Relaxed structures: Pm-3m HoHg(110) on Pm-3m TbZn(110)

1 cell of HoHg(110) on 1 of TbZn(110), with [001] along [001]; the film is strained by −3.1% and −3.1% in the plane and +2.7% along its normal. The learned potential PET-MAD placed the film on the substrate, for up to three pairs of terminations. DFT then relaxed up to 6 Å on each side of the interface, with the rest of the substrate held and the rest of the film rigid, and the same atoms of each slab alone.

The interface (5 Hg, 5 Ho, 5 Tb and 5 Zn atoms), relaxed in r2SCAN+rVV10:
20
Lattice="3.5462 0 0 0 5.0151 0 0 0 38.4" pbc="T T F"
Tb 3.544 5.01 7.439
Zn 1.771 2.501 7.502
Zn 1.777 0 9.888
Tb 0.002 2.504 9.946
Tb 0 0 12.439
Zn 1.773 2.508 12.439
Zn 1.772 0.009 14.964
Tb 3.545 2.515 14.974
Tb 0 0.012 17.41
Zn 1.772 2.519 17.462
Hg 1.771 0.022 20.032
Ho 3.543 2.528 20.012
Ho 3.546 0.025 22.672
Hg 1.772 2.533 22.697
Hg 1.771 0.028 25.326
Ho 3.544 2.536 25.326
Ho 0.002 0.02 27.95
Hg 1.775 2.526 28.205
Hg 1.77 0.015 30.622
Ho 3.544 2.522 30.848

The strained slab of Pm-3m HoHg(110) alone (5 Hg and 5 Ho atoms), relaxed in r2SCAN+rVV10:
10
Lattice="3.5462 0 0 0 5.0151 0 0 0 25.6" pbc="T T F"
Ho 3.544 2.54 7.502
Hg 1.771 0.032 7.608
Hg 1.771 2.54 10.11
Ho 3.544 0.033 10.196
Hg 1.771 0.036 12.79
Ho 3.544 2.543 12.79
Ho 0.002 0.028 15.414
Hg 1.775 2.534 15.669
Hg 1.77 0.023 18.086
Ho 3.545 2.53 18.312
